Relaxed structures from a DFT study of the reaction Si-CH3 + H2O → Si-OH + CH4 of one molecule with one Si-CH3 bond in porous organosilicate glass (SiCOH) with two methyl groups to three Si (modelled as Si27C18O45H54)

They can include metastable forms, forms that only their symmetry keeps from distorting, and reference structures, such as a clean host or a free molecule. Many lattices were held, and may come from another functional. Learned potentials proposed many of the starting structures, and made any amorphous part.

A cell of the film with the gas or its products, at a minimum along the reaction's path (18 C, 56 H, 46 O and 27 Si atoms), relaxed in r2SCAN+rVV10:
147
Lattice="13.1147 -0.3886 -0.0922 -0.3884 13.3201 0.3641 -0.1153 0.3827 12.5071" pbc="T T T"
O 3.114 1.01 0.074
H 11.407 9.763 0.233
Si 10.854 12.155 0.264
Si 8.408 -0.219 0.515
O 0.822 5.026 0.487
Si 2.024 11.013 0.546
H 11.474 2.826 0.874
Si 2.264 5.601 0.966
H 9.818 10.046 0.97
O 8.169 1.27 1.128
O 1.678 9.564 1.147
Si 3.108 0.322 1.529
H 3.446 3.521 1.495
O 1.96 6.99 1.733
O 2.415 12.053 1.729
O 11.654 12.493 1.651
H 6.773 3.927 1.754
H 8.51 4.257 1.881
C 3.141 4.41 2.058
H 4.503 8.66 2.137
O 7.979 12.012 2.094
O 4.562 0.51 2.191
Si 2.08 8.488 2.298
H 6.79 9.226 2.277
C 7.664 3.766 2.37
O 2.005 1.047 2.464
H 4.041 4.857 2.493
Si 7.993 1.971 2.582
H 2.488 4.077 2.872
C 3.772 8.816 2.938
O 12.724 10.505 3.003
Si 11.897 11.897 3.124
C 7.225 9.535 3.231
H 7.501 4.252 3.337
H 8.251 9.153 3.273
H 3.884 9.846 3.296
Si 5.576 0.174 3.403
O 6.761 1.263 3.386
O 9.341 1.707 3.449
Si 7.264 11.363 3.404
O 0.95 8.63 3.465
O 5.765 11.995 3.55
H 4.027 8.138 3.76
Si 1.228 1.029 3.881
O 10.503 11.577 3.863
H 11.112 6.217 3.984
H 6.656 9.066 4.038
O -0.41 13.335 4.137
Si 0.252 9.89 4.187
O 0.665 2.495 4.273
H 2.636 6.072 4.74
O 4.832 0.274 4.825
H 9.757 7.012 4.816
O 8.075 11.782 4.753
Si 9.918 1.641 4.969
O 11.278 2.519 4.986
C 10.708 6.49 4.965
O 1.361 10.719 5.027
O 2.22 0.555 5.057
O 12.2 8.933 5.068
Si 9.632 11.91 5.191
O 10.287 0.099 5.341
Si 12.833 2.628 5.42
H 10.513 5.559 5.507
O 0.016 4.598 5.717
H 2.972 4.64 5.716
Si 3.576 0.145 5.84
C 2.626 5.679 5.762
Si 11.899 7.544 5.88
H 8.488 3.36 6.004
H 7.757 1.749 6.119
C 8.701 2.301 6.184
O 0.204 7.17 6.22
H 2.454 8.315 6.183
H 10.683 10.221 6.252
H 3.341 6.247 6.362
H 3.963 9.21 6.432
O 9.981 10.873 6.383
Si 0.918 5.725 6.451
Si 2.006 10.677 6.521
O 3.037 11.919 6.679
H 12.954 0.615 6.848
C 2.928 9.103 6.772
C 0.045 2.073 7.062
H 3.859 2.267 7.061
H 9.083 2.201 7.205
C 3.858 1.202 7.314
O 11.285 8.035 7.302
H 1.085 2.18 7.389
O 0.748 10.85 7.547
H 4.826 0.967 7.769
H 12.523 2.056 7.781
H 2.933 8.78 7.818
H 3.081 1.028 8.066
O 0.957 5.438 8.055
H 8.301 12.861 8.379
H 4.792 10.237 8.763
H 9.935 12.294 8.788
H 4.631 7.241 8.856
Si 11.558 7.971 8.907
Si 0.502 10.731 9.14
O 12.28 6.552 9.235
C 8.971 12.594 9.199
H 4.295 5.564 9.309
O 12.552 9.175 9.35
H 9.489 0.123 9.508
H 2.634 3.496 9.483
Si 0.513 6.068 9.48
H 9.296 7.279 9.522
H 9.463 9.042 9.535
H 4.742 11.832 9.521
C 4.497 6.563 9.706
C 4.754 10.757 9.725
O -0.079 12.129 9.714
C 9.961 8.103 9.798
O 1.921 10.405 9.829
H 8.537 11.76 9.756
H 4.028 2.497 9.947
O 1.695 7.026 10.034
C 3.187 3.081 10.332
H 5.444 6.525 10.254
H 5.675 10.527 10.268
O 1.401 0.87 10.531
O 0.221 4.833 10.469
Si 3.28 10.26 10.701
Si 3.131 7.154 10.794
H 7.035 0.509 10.942
H 3.592 3.913 10.919
H 10.108 8.08 10.881
Si 0.023 12.932 11.115
O 3.383 8.711 11.186
Si 2.098 2.062 11.399
O 11.678 13.022 11.524
H 10.996 2.81 11.699
H 9.888 10.496 11.713
H 6.749 12.114 11.718
Si 0.06 4.295 12.002
O 3.151 11.225 12.016
O 0.935 2.93 12.114
C 6.608 13.115 12.136
O 3.083 6.28 12.163
H 10.819 4.482 12.268
O 0.613 11.941 12.259
O 9.772 0.108 12.35
C 11.428 3.576 12.351
H 5.607 13.159 12.579
C 10.372 10.736 12.665

A cell of the film after the reaction, with the volatile product taken out (17 C, 52 H, 46 O and 27 Si atoms), relaxed in r2SCAN+rVV10:
142
Lattice="13.1147 -0.3886 -0.0922 -0.3884 13.3201 0.3641 -0.1153 0.3827 12.5071" pbc="T T T"
O 3.161 1.011 0.098
H 11.45 9.775 0.21
Si 10.897 12.167 0.3
Si 8.447 -0.225 0.524
O 0.847 5.041 0.515
Si 2.075 11.023 0.584
H 11.494 2.84 0.86
Si 2.294 5.607 0.994
H 9.889 10.044 1.011
O 8.183 1.256 1.144
O 1.72 9.576 1.186
H 3.458 3.519 1.526
Si 3.159 0.331 1.556
H 6.72 3.879 1.741
O 11.684 12.498 1.694
H 8.449 4.263 1.822
O 2.004 7 1.759
O 2.48 12.058 1.765
C 3.164 4.412 2.087
O 8.028 11.998 2.096
O 4.61 0.538 2.217
H 4.535 8.693 2.18
C 7.628 3.759 2.341
Si 2.115 8.495 2.334
H 6.818 9.216 2.278
O 2.047 1.046 2.487
H 4.07 4.854 2.517
Si 8.013 1.98 2.588
H 2.512 4.088 2.905
C 3.804 8.825 2.984
O 12.758 10.509 3.042
H 8.299 9.153 3.243
C 7.269 9.526 3.224
Si 11.934 11.902 3.166
H 7.47 4.266 3.299
Si 5.623 0.169 3.421
O 6.817 1.25 3.427
O 9.38 1.771 3.438
H 3.905 9.849 3.362
Si 7.3 11.354 3.401
O 0.979 8.63 3.495
O 5.802 11.99 3.532
H 4.067 8.134 3.792
Si 1.276 1.032 3.906
O 10.543 11.584 3.912
H 11.136 6.245 4.012
H 6.721 9.048 4.041
Si 0.283 9.889 4.223
O -0.366 13.34 4.173
O 0.717 2.501 4.288
H 2.67 6.111 4.746
O 4.88 0.244 4.844
O 8.098 11.775 4.757
H 9.783 7.028 4.857
Si 9.946 1.684 4.962
O 11.328 2.525 4.99
C 10.733 6.502 4.997
O 2.27 0.56 5.08
O 12.231 8.936 5.103
O 1.397 10.709 5.065
Si 9.645 11.933 5.218
O 10.274 0.135 5.339
Si 12.879 2.639 5.428
H 10.538 5.562 5.525
O 0.058 4.612 5.716
H 3.001 4.659 5.693
C 2.661 5.699 5.761
Si 3.624 0.135 5.862
H 8.523 3.431 5.949
Si 11.927 7.551 5.918
H 7.792 1.826 6.125
C 8.737 2.379 6.166
H 2.476 8.314 6.228
O 0.231 7.176 6.258
H 10.677 10.266 6.333
H 3.382 6.251 6.369
O 9.982 10.927 6.438
Si 0.957 5.732 6.461
H 3.984 9.184 6.548
Si 2.034 10.676 6.563
O 3.075 11.911 6.706
C 2.933 9.092 6.841
H -0.084 1.02 6.956
C 0.1 2.094 7.074
H 3.924 2.258 7.081
H 9.125 2.318 7.188
C 3.914 1.193 7.334
O 11.314 8.041 7.343
H 1.138 2.223 7.399
O 0.777 10.872 7.585
H 4.878 0.95 7.793
H 12.572 2.069 7.792
H 2.887 8.763 7.884
H 3.132 1.027 8.083
O 1.008 5.422 8.061
H 4.828 10.213 8.802
H 4.715 7.264 8.916
Si 11.611 7.963 8.944
O 12.351 6.549 9.247
Si 0.538 10.739 9.178
H 4.41 5.582 9.371
O 12.596 9.175 9.385
H 2.685 3.503 9.509
Si 0.581 6.061 9.488
H 4.782 11.817 9.542
H 9.384 7.214 9.612
H 9.497 8.981 9.601
C 4.583 6.587 9.767
C 4.791 10.744 9.758
O -0.043 12.132 9.763
C 10.029 8.061 9.863
O 1.959 10.414 9.863
H 4.075 2.496 9.969
O 1.772 7.017 10.025
H 5.521 6.574 10.33
H 5.71 10.517 10.306
C 3.239 3.086 10.357
O 0.294 4.835 10.487
O 1.442 0.885 10.558
Si 3.316 10.261 10.737
Si 3.186 7.156 10.825
H 3.651 3.915 10.942
H 10.197 8.055 10.944
H 7.074 0.527 10.96
O 3.409 8.714 11.229
Si 0.069 12.945 11.156
Si 2.147 2.072 11.427
O 11.727 13.038 11.567
H 11.055 2.81 11.68
H 6.853 12.122 11.676
H 9.892 10.523 11.751
Si 0.109 4.305 12.021
O 3.196 11.229 12.049
O 0.992 2.946 12.149
C 6.668 13.102 12.126
H 10.859 4.485 12.235
O 3.112 6.276 12.189
C 11.469 3.582 12.336
O 0.665 11.964 12.305
O 9.817 0.122 12.371
H 5.662 13.091 12.558
C 10.413 10.748 12.687

A cell of the film after the gas was taken out (18 C, 54 H, 45 O and 27 Si atoms), relaxed in r2SCAN+rVV10:
144
Lattice="13.1147 -0.3886 -0.0922 -0.3884 13.3201 0.3641 -0.1153 0.3827 12.5071" pbc="T T T"
Si 8.509 0.358 0.087
O 2.979 1.132 0.116
O 10.039 -0.173 0.159
C 11.453 3.234 0.502
H 11.02 4.216 0.719
Si 10.81 12.029 0.654
H 10.977 9.598 0.762
C 10.146 10.314 0.769
O 0.976 4.603 0.948
Si 2.183 10.957 0.875
O 8.39 1.704 0.986
H 6.177 3.865 1.117
O 7.117 12.54 1.052
H 7.733 4.705 1.242
Si 2.294 5.475 1.284
H 7.232 9.504 1.258
H 11.457 2.658 1.432
H 5.511 9.892 1.437
Si 3.055 0.485 1.584
O 1.993 9.597 1.691
H 9.598 10.173 1.705
C 7.028 4.062 1.777
O 1.793 6.941 1.781
C 6.484 9.922 1.938
O 2.549 12.186 1.866
O 11.696 12.35 1.989
H 3.702 3.664 2.129
O 4.471 0.899 2.231
Si 7.851 2.502 2.291
Si 6.912 11.645 2.397
O 1.878 1.104 2.504
C 3.288 4.586 2.552
H 6.663 4.613 2.649
Si 2.103 8.281 2.627
H 4.524 7.884 2.692
H 6.436 9.281 2.822
H 4.121 5.184 2.932
O 6.841 1.53 3.13
Si 5.63 0.484 3.274
O 9.084 2.834 3.299
O 12.773 10.352 3.331
O 8.284 11.701 3.258
O 5.728 12.296 3.311
H 2.646 4.297 3.391
C 3.764 8.182 3.421
Si 11.986 11.76 3.466
O 0.926 8.433 3.741
H 4.056 9.153 3.835
Si 1.286 1.012 4.005
O 9.786 0.444 4.136
H 11.188 6.198 4.098
H 3.767 7.447 4.232
O 10.633 11.467 4.297
O -0.256 13.206 4.409
O 0.657 2.431 4.456
Si 0.305 9.718 4.5
Si 9.185 12.16 4.528
Si 9.721 2.012 4.553
O 5.094 0.549 4.794
O 11.22 2.581 4.776
H 9.796 7.006 4.846
O 2.457 0.618 5.037
C 10.709 6.439 5.053
O 1.474 10.521 5.271
H 2.664 5.667 5.371
O 12.291 8.805 5.429
Si 12.67 2.486 5.492
H 10.429 5.493 5.526
Si 3.839 0.183 5.762
H 7.683 1.862 5.911
C 8.705 2.221 6.078
O -0.067 4.361 6.102
Si 11.856 7.396 6.12
H 8.372 10.508 6.147
C 8.442 11.6 6.113
H 7.432 12.008 6.236
H 3.686 8.748 6.321
O 3.435 11.891 6.346
H 8.649 3.273 6.377
C 2.534 5.45 6.436
O 0.115 6.955 6.518
H 12.364 0.288 6.572
H 2.944 4.452 6.624
Si 2.314 10.753 6.635
C 12.66 1.291 6.899
H 9.13 1.658 6.916
Si 0.752 5.511 6.892
H 3.124 6.171 7.009
H 9.047 11.922 6.967
H 4.004 2.138 7.244
C 3.131 9.186 7.156
C 4.016 1.051 7.371
H 0.538 1.593 7.447
O 11.147 7.771 7.539
H 2.382 8.458 7.488
H 11.968 1.616 7.684
O 1.295 11.319 7.787
H 4.956 0.78 7.863
H 3.192 0.774 8.037
H 3.831 9.362 7.976
O 0.582 5.282 8.498
O -0.008 9.36 8.943
Si 11.754 8.081 9.018
H 4.498 7.137 9.103
Si 0.844 10.697 9.212
H 2.033 3.314 9.427
H 4.332 5.46 9.632
H 5.375 9.637 9.587
H 10.234 9.901 9.628
O 12.197 6.674 9.698
H 5.035 11.371 9.716
H 3.561 2.508 9.857
Si 0.323 6.038 9.908
C 4.457 6.488 9.985
O 2.188 10.359 10.033
O -0.072 11.743 10.04
H 9.592 8.328 10.146
C 10.501 8.929 10.054
H 8.002 0.207 10.234
C 2.678 3.015 10.258
O 1.653 6.861 10.335
C 5.055 10.428 10.271
H 8.563 1.875 10.425
H 5.421 6.556 10.498
O 1.26 0.588 10.753
H 6.883 1.456 10.805
H 3.015 3.92 10.774
C 7.918 1.103 10.856
O -0.062 4.925 10.992
Si 3.42 10.089 11.048
Si 3.082 7.002 11.099
H 10.897 9.1 11.058
H 5.816 10.52 11.054
Si 0.004 12.58 11.423
Si 1.802 1.947 11.465
O 3.303 8.55 11.561
O 11.636 12.562 11.837
O 0.543 2.682 12.168
H 10.681 3.099 12.304
O 3.272 11.104 12.317
Si -0.084 4.161 12.427
O 3.066 6.069 12.432
H 9.366 10.457 12.44
O 0.705 11.679 12.577

A cell of the film with the gas or its products, at a minimum along the reaction's path (18 C, 56 H, 46 O and 27 Si atoms), relaxed in r2SCAN+rVV10:
147
Lattice="12.8993 0.5674 -0.1927 0.5635 13.8189 0.6323 -0.2116 0.6282 13.1266" pbc="T T T"
Si 7.657 0.354 -0.008
H 7.351 7.805 0.486
O 10.498 6.805 0.583
H 3.8 0.538 0.708
O 0.688 2.965 0.715
H 7.659 2.618 0.945
O 9.684 13.586 1.024
O 1.175 12.204 1.071
O 2.386 6.292 1.164
O 7.425 10.948 1.226
O 11.074 11.371 1.37
H 4.415 11.773 1.391
O 7.108 13.531 1.641
O 0.76 0.614 1.9
O 12.822 6.645 1.855
Si 11.199 6.764 2.048
Si 10.652 12.792 2.026
Si 0.506 2.187 2.106
Si 6.736 12.044 2.208
O 11.988 13.669 2.268
H 10.101 1.863 2.402
H 1.178 8.883 2.37
C 4.924 11.788 2.359
O 11.911 3.027 2.526
Si 1.452 6.466 2.483
Si 0.711 12.923 2.454
O 9.143 1.831 2.551
H 11.146 9.15 2.667
O 10.693 5.394 2.78
H 4.734 10.831 2.856
H 4.475 12.575 2.973
C 1.538 8.181 3.131
C 10.719 8.222 3.057
H 9.629 8.331 3.073
H 8.989 1.104 3.172
O 1.584 2.782 3.165
H 2.565 8.455 3.392
O 9.968 12.487 3.452
H 6.574 2.591 3.559
Si 11.412 4.194 3.572
O 1.986 5.398 3.602
O 7.396 11.864 3.686
H 0.784 10.932 3.859
H 2.341 11.765 3.886
C 1.258 11.918 3.888
H 5.297 1.457 4.024
H 0.92 8.299 4.027
H 11.058 8.097 4.091
Si 1.431 4.018 4.224
O 12.738 4.765 4.325
C 6.079 2.116 4.412
Si 8.73 12.313 4.496
O 10.407 3.585 4.65
H 0.978 12.4 4.829
H 11.413 14.289 4.797
H 2.31 0.611 5
H 5.598 2.898 5.008
O 8.499 13.79 5.128
C 11.075 0.825 5.172
H 12.15 1.027 5.233
Si 7.32 1.182 5.391
H 9.261 10.085 5.358
O 2.207 3.635 5.58
Si 10.163 2.35 5.679
O 8.567 2.134 5.808
C 9.149 11.084 5.79
H 3.796 0.9 5.924
C 2.706 0.836 5.996
H 10.092 11.346 6.28
H 11.42 13.83 6.505
Si 1.993 2.403 6.644
H 8.368 11.041 6.555
O 0.393 2.214 6.882
O 10.704 2.819 7.14
H 12.069 5.605 7.173
H 3.028 13.82 7.294
O 7.259 14.38 7.392
Si 12.148 3.236 7.759
O 2.658 2.868 8.045
C 12.225 5.043 8.1
Si 6.468 1.058 8.294
O 5.044 1.838 8.347
H 7.839 3.094 8.277
H 12.593 12.572 8.452
H 0.301 4.752 8.706
H 8.786 1.714 8.824
H 11.459 5.354 8.818
H 10.854 12.389 8.771
C 7.799 2.183 8.881
O 12.342 2.348 9.112
Si 3.765 2.438 9.147
C 11.797 12.769 9.177
H 11.715 13.855 9.294
H 4.516 4.741 9.473
O 6.944 13.532 9.848
H 7.617 2.458 9.924
O 3.14 1.26 10.081
C 4.22 3.921 10.135
H 9.286 6.041 10.332
O 12.435 10.351 10.583
Si 12.237 2.579 10.711
H 3.369 4.259 10.737
H 9.963 3.543 10.777
H 5.059 3.721 10.811
H 3.481 7.017 10.75
Si 12.171 11.96 10.776
H 9.956 1.797 11.096
H 8.434 7.318 11.207
C 10.496 2.732 11.283
O 0.22 3.341 11.251
C 9.07 6.437 11.329
O 11.425 8.03 11.383
Si 6.829 13.204 11.423
O 0.002 0.76 11.672
O 7.284 11.678 11.696
O 0.594 12.001 11.691
C 3.594 7.13 11.832
Si 12.41 9.251 11.777
O 10.918 12.121 11.827
H 8.504 5.683 11.885
H 6.722 8.749 11.918
H 3.994 8.129 12.025
O 5.317 13.379 11.958
Si 3.977 14.279 12.103
O 1.292 5.513 12.218
H 4.328 6.396 12.177
Si 10.612 6.882 12.215
O 7.759 14.249 12.236
O 0.99 8.144 12.277
O 2.802 13.188 12.345
H 10.461 2.922 12.362
H 8.09 3.222 12.421
O 11.584 5.587 12.366
Si 0.167 4.392 12.475
Si 1.221 13.148 12.628
H 6.345 3.11 12.678
Si 1.984 6.916 12.676
H 4.29 2.378 12.763
C 3.473 1.66 12.867
H 2.535 2.227 12.884
C 6.709 9.17 12.927
Si 7.614 10.763 13.005
C 7.319 2.812 13.079
O 11.817 10.006 13.103
O 9.217 10.495 13.052
Si 10.676 11.17 13.127
H 5.663 9.327 13.208

A cell of the film with the gas or its products, at a minimum along the reaction's path (18 C, 56 H, 46 O and 27 Si atoms), relaxed in r2SCAN+rVV10:
147
Lattice="12.8993 0.5674 -0.1927 0.5635 13.8189 0.6323 -0.2116 0.6282 13.1266" pbc="T T T"
C 7.487 2.212 -0.018
Si 7.669 0.381 0.071
O 10.448 6.824 0.544
H 7.515 7.841 0.566
O 0.727 2.981 0.668
H 3.86 0.673 0.796
H 7.001 2.606 0.877
O 1.103 12.268 1.062
O 2.338 6.198 1.214
O 9.692 13.665 1.173
O 7.538 10.977 1.318
O 11.091 11.427 1.363
H 4.497 11.745 1.37
O 7.096 13.551 1.68
O 0.736 0.658 1.9
O 12.754 6.667 1.853
Si 11.132 6.8 2.016
Si 0.486 2.234 2.068
Si 10.655 12.795 2.116
H 9.937 1.803 2.203
H 1.167 8.884 2.289
Si 6.777 12.062 2.269
O 11.87 3.105 2.411
C 4.967 11.761 2.358
O 11.983 13.681 2.38
O 9.021 1.813 2.523
Si 1.382 6.466 2.502
Si 0.704 12.96 2.477
H 11.095 9.187 2.637
O 10.621 5.439 2.768
H 4.768 10.804 2.85
H 9.543 8.394 2.94
C 10.629 8.265 2.996
H 4.486 12.546 2.951
H 8.991 2.581 3.113
C 1.5 8.204 3.081
H 6.656 1.671 3.225
O 1.519 2.834 3.167
H 2.527 8.465 3.351
Si 11.335 4.202 3.506
O 9.995 12.387 3.52
O 1.845 5.437 3.685
H 2.42 11.813 3.819
O 7.397 11.932 3.765
H 0.875 10.956 3.851
C 1.336 11.949 3.871
H 5.409 0.726 4.036
H 10.897 8.133 4.05
H 0.869 8.368 3.961
C 6.18 1.488 4.191
Si 1.326 4.025 4.267
O 12.62 4.706 4.366
H 5.682 2.406 4.522
O 10.246 3.51 4.462
Si 8.797 12.09 4.584
H 1.09 12.414 4.831
H 11.345 14.217 4.799
H 12.201 1.177 4.909
H 9.169 9.683 4.929
H 2.329 0.629 5.03
C 11.165 0.861 5.077
Si 7.4 0.895 5.433
Si 10.151 2.308 5.583
O 2.109 3.642 5.614
C 9.159 10.577 5.557
O 8.682 13.338 5.603
O 8.571 1.992 5.717
H 3.816 0.972 5.936
C 2.73 0.867 6.022
H 10.133 10.658 6.049
H 8.401 10.443 6.335
H 11.739 13.925 6.502
Si 1.976 2.405 6.688
O 0.391 2.165 6.969
O 10.677 2.915 6.993
H 12.153 5.629 7.086
H 3.092 13.841 7.321
O 7.211 14.43 7.476
Si 12.082 3.273 7.728
C 12.222 5.083 8.032
O 2.677 2.9 8.059
H 7.923 3.099 8.259
Si 6.485 1.115 8.372
O 5.077 1.917 8.48
H 12.755 12.58 8.46
H 0.281 4.757 8.696
H 11.424 5.443 8.69
H 11.011 12.378 8.73
H 8.829 1.71 8.857
C 7.86 2.217 8.903
O 12.112 2.417 9.112
Si 3.764 2.533 9.204
C 11.937 12.772 9.161
H 11.838 13.857 9.27
H 4.511 4.85 9.455
H 7.706 2.546 9.935
O 6.971 13.59 9.931
C 4.161 4.067 10.136
O 3.122 1.394 10.176
H 9.373 6.079 10.248
O 12.529 10.371 10.611
Si 12.153 2.617 10.717
H 3.269 4.438 10.652
Si 12.289 11.987 10.776
H 4.941 3.904 10.886
H 3.556 7.107 10.856
H 9.899 3.59 11.007
H 8.5 7.372 11.078
O 0.171 3.371 11.209
C 9.118 6.482 11.233
H 9.908 1.833 11.26
C 10.467 2.759 11.435
O 11.469 8.069 11.392
Si 6.839 13.265 11.503
O -0.029 0.78 11.594
O 0.72 12.022 11.685
H 8.515 5.738 11.763
Si 12.455 9.28 11.81
O 7.191 11.712 11.782
O 11.033 12.183 11.819
C 3.632 7.143 11.946
H 6.764 8.765 12.03
O 5.341 13.539 12.033
H 6.677 3.111 12.232
O 1.299 5.53 12.168
Si 10.625 6.916 12.184
H 4.036 8.12 12.223
Si 3.998 14.426 12.198
H 4.343 6.375 12.265
O 7.849 14.23 12.32
Si 0.169 4.415 12.439
O 11.595 5.625 12.377
O 1.02 8.157 12.355
H 10.523 2.908 12.52
O 2.83 13.334 12.468
Si 1.237 13.215 12.637
Si 1.991 6.901 12.72
H 4.398 2.482 12.851
C 3.545 1.806 12.959
H 2.637 2.419 12.989
H 8.248 3.329 13.019
C 6.797 9.186 13.039
O 9.257 10.593 12.987
O 11.837 10.047 13.117
Si 7.649 10.812 13.061
Si 10.724 11.24 13.111
H 5.765 9.297 13.387

A cell of the film with the gas or its products, at a minimum along the reaction's path (18 C, 56 H, 46 O and 27 Si atoms), relaxed in r2SCAN+rVV10:
147
Lattice="12.8993 0.5674 -0.1927 0.5635 13.8189 0.6323 -0.2116 0.6282 13.1266" pbc="T T T"
H 8.339 2.921 0.096
Si 7.598 0.618 0.284
O 0.787 3.105 0.365
H 3.874 0.716 0.637
O 10.258 6.901 0.558
C 7.699 2.377 0.799
H 6.719 2.863 0.815
O 1.09 12.444 0.844
O 7.005 11.041 0.992
O 2.102 6.264 1.126
O 9.606 13.701 1.1
O 11.006 11.54 1.618
O 0.818 0.821 1.654
Si 0.527 2.397 1.786
H 8.147 2.482 1.793
O 7.077 13.592 1.798
O 12.56 6.789 1.864
Si 10.936 6.833 2.034
H 4.333 12.101 1.987
O 11.898 3.249 2.066
Si 10.664 13.048 2.12
H 1.046 8.998 2.189
Si 6.764 12.046 2.24
O 12.004 13.929 2.16
Si 0.723 13.154 2.26
Si 1.204 6.578 2.448
O 10.485 5.418 2.714
H 10.837 9.179 2.756
C 5.026 11.923 2.817
O 1.532 3.021 2.897
C 1.371 8.324 2.989
C 10.394 8.236 3.087
H 9.305 8.349 3.07
H 6.303 2.033 3.168
H 2.408 8.564 3.244
H 4.818 10.928 3.221
Si 11.291 4.144 3.284
O 7.82 11.614 3.406
O 1.697 5.57 3.636
H 0.854 11.137 3.628
H 4.822 12.659 3.602
O 10.061 13.003 3.634
H 2.378 12.028 3.702
C 1.291 12.14 3.679
H 0.755 8.519 3.873
H 5.001 1.23 4.042
Si 1.254 4.087 4.101
H 10.699 8.059 4.124
C 5.889 1.857 4.164
O 10.281 3.272 4.16
O 12.546 4.647 4.194
Si 8.843 12.267 4.484
H 5.561 2.82 4.571
H 0.969 12.605 4.617
H 11.065 14.044 4.778
O 10.844 0.746 4.892
H 10.087 10.229 5.04
H 2.436 0.628 5.058
Si 7.123 1.053 5.266
Si 10.072 2.117 5.279
O 8.069 13.399 5.334
O 8.474 1.938 5.371
O 2.051 3.648 5.423
C 9.556 11.003 5.599
H 12.795 10.705 5.928
C 2.76 0.933 6.06
H 3.847 1.049 6.056
H 12.688 8.946 6.217
H 8.773 10.521 6.194
H 10.264 11.472 6.29
Si 1.918 2.484 6.571
H 11.77 5.503 6.623
C 13.019 9.901 6.631
O 10.634 2.611 6.705
O 6.531 0.889 6.767
O 0.342 2.179 6.809
H 1.196 9.296 7.001
H 3.073 13.946 7.39
Si 11.939 3.211 7.466
C 11.834 5.043 7.614
H 12.503 10.083 7.575
H 7.725 3.685 7.698
O 2.537 3.109 7.935
H 12.719 5.439 8.123
Si 6.462 1.63 8.209
H 10.952 5.345 8.19
O 5.004 2.324 8.339
H 8.771 2.46 8.42
C 7.77 2.899 8.457
H 12.049 12.772 8.453
O 11.986 2.514 8.938
H 10.397 12.497 9.05
Si 3.646 2.817 9.079
C 11.368 12.941 9.293
H 7.634 3.362 9.442
H 4.275 5.162 9.399
H 11.235 14.024 9.389
O 3.103 1.609 10.026
O 7.176 14.277 9.958
C 3.947 4.347 10.052
H 9.305 6.209 10.216
Si 12.063 2.8 10.529
H 3.036 4.67 10.565
O 12.258 10.607 10.708
H 4.726 4.19 10.806
Si 12.031 12.228 10.842
O -0.04 3.648 10.943
H 9.769 3.641 10.872
H 3.458 7.543 10.88
H 9.863 1.888 11.124
H 8.311 7.368 11.111
H 7.255 9.445 11.117
C 9.016 6.54 11.218
C 10.385 2.838 11.289
Si 3.411 0.752 11.373
O 11.266 8.271 11.447
O 0.026 1.075 11.453
O 0.558 12.321 11.456
Si 6.916 13.844 11.478
H 8.493 5.716 11.713
O 7.617 12.413 11.72
O 6.991 1.152 11.835
O 5.338 13.71 11.796
O 1.161 5.773 11.943
Si 12.252 9.48 11.873
H 5.726 9.925 11.861
C 3.487 7.417 11.966
C 6.779 9.712 12.066
O 10.983 12.451 12.094
Si 0.076 4.614 12.234
H 4.168 6.592 12.195
Si 10.484 7.047 12.194
O 2.796 13.471 12.204
O 0.84 8.37 12.338
H 10.458 2.991 12.373
O 11.52 5.803 12.362
H 3.897 8.33 12.405
Si 1.199 13.442 12.422
Si 1.815 7.098 12.641
H 4.414 2.545 12.71
H 6.836 8.85 12.737
C 3.547 1.884 12.82
Si 7.591 11.187 12.79
H 2.655 2.515 12.893
O 11.688 10.193 13.237
O 9.135 10.85 13.172
Si 10.631 11.429 13.31
